Relaxed structures: Fm-3m Ag(100) on Fm-3m BaS(100)

5 cells of Ag(100) on 2 of BaS(100), with [031] along [001]; the film is strained by −1.0% and −1.0% in the plane and +1.4% along its normal. The learned potential PET-MAD placed the film on the substrate, for up to three pairs of terminations. DFT then relaxed up to 6 Å on each side of the interface, with the rest of the substrate held and the rest of the film rigid, and the same atoms of each slab alone.

The interface (Ag30Ba12S12), relaxed in r2SCAN+rVV10:
54
Lattice="4.517 4.517 0 -4.517 4.517 0 0 0 43.2" pbc="T T F"
S 0.002 0.002 7.064
Ba -2.255 2.259 7.058
S 0.002 4.519 7.064
Ba -2.255 6.776 7.058
Ba 0.004 0.004 10.198
S -2.257 2.264 10.19
S 2.26 2.264 10.19
Ba 0.004 4.521 10.198
S 0 0 13.406
Ba -2.259 2.259 13.406
Ba 2.259 2.259 13.406
S 0 4.517 13.406
Ba 0 0 16.601
S -2.259 2.259 16.601
S 2.259 2.259 16.601
Ba 0 4.517 16.601
S 0.001 0.009 19.784
S -0.012 4.497 19.78
Ba -2.252 6.776 19.797
Ba 2.242 6.764 19.8
Ba 0.008 0.01 22.946
Ba -0.03 4.485 22.935
S 2.184 6.738 22.976
S -2.203 6.785 22.965
Ag -1.367 7.005 25.648
Ag 1.455 6.132 25.678
Ag -2.216 4.298 25.886
Ag -0.4 0.695 26.029
Ag 0.491 3.381 25.972
Ag -0.387 5.252 27.827
Ag 1.442 1.583 27.936
Ag -1.339 2.508 27.942
Ag 2.295 4.298 27.896
Ag 0.478 7.863 27.858
Ag -0.402 0.679 29.969
Ag 0.493 3.405 29.967
Ag -2.211 4.3 29.969
Ag 1.394 6.103 29.974
Ag -1.306 7.011 29.976
Ag 1.4 1.589 32.042
Ag -1.31 2.493 32.042
Ag 2.304 4.3 32.042
Ag -0.406 5.203 32.042
Ag 0.497 7.913 32.042
Ag -0.409 0.684 34.12
Ag 0.495 3.395 34.12
Ag -2.215 4.298 34.12
Ag 1.398 6.105 34.12
Ag -1.312 7.008 34.12
Ag 1.398 1.589 36.159
Ag -1.312 2.493 36.159
Ag 2.301 4.3 36.159
Ag -0.409 5.203 36.159
Ag 0.494 7.913 36.159

The strained slab of Fm-3m Ag(100) alone (Ag30), relaxed in r2SCAN+rVV10:
30
Lattice="4.517 4.517 0 -4.517 4.517 0 0 0 24" pbc="T T F"
Ag -0.403 0.691 6.847
Ag 0.498 3.4 6.848
Ag -2.211 4.3 6.847
Ag 1.401 6.108 6.848
Ag -1.309 7.013 6.847
Ag 1.402 1.589 8.888
Ag -1.308 2.493 8.889
Ag 2.307 4.298 8.888
Ag -0.404 5.205 8.891
Ag 0.499 7.916 8.887
Ag -0.405 0.686 10.966
Ag 0.498 3.396 10.965
Ag -2.213 4.297 10.967
Ag 1.403 6.106 10.965
Ag -1.308 7.011 10.968
Ag 1.402 1.588 13.036
Ag -1.308 2.491 13.036
Ag 2.306 4.298 13.036
Ag -0.404 5.202 13.036
Ag 0.499 7.912 13.036
Ag -0.407 0.683 15.114
Ag 0.497 3.393 15.114
Ag -2.214 4.297 15.114
Ag 1.4 6.103 15.114
Ag -1.31 7.007 15.114
Ag 1.4 1.588 17.153
Ag -1.311 2.491 17.153
Ag 2.303 4.298 17.153
Ag -0.407 5.201 17.153
Ag 0.496 7.912 17.153
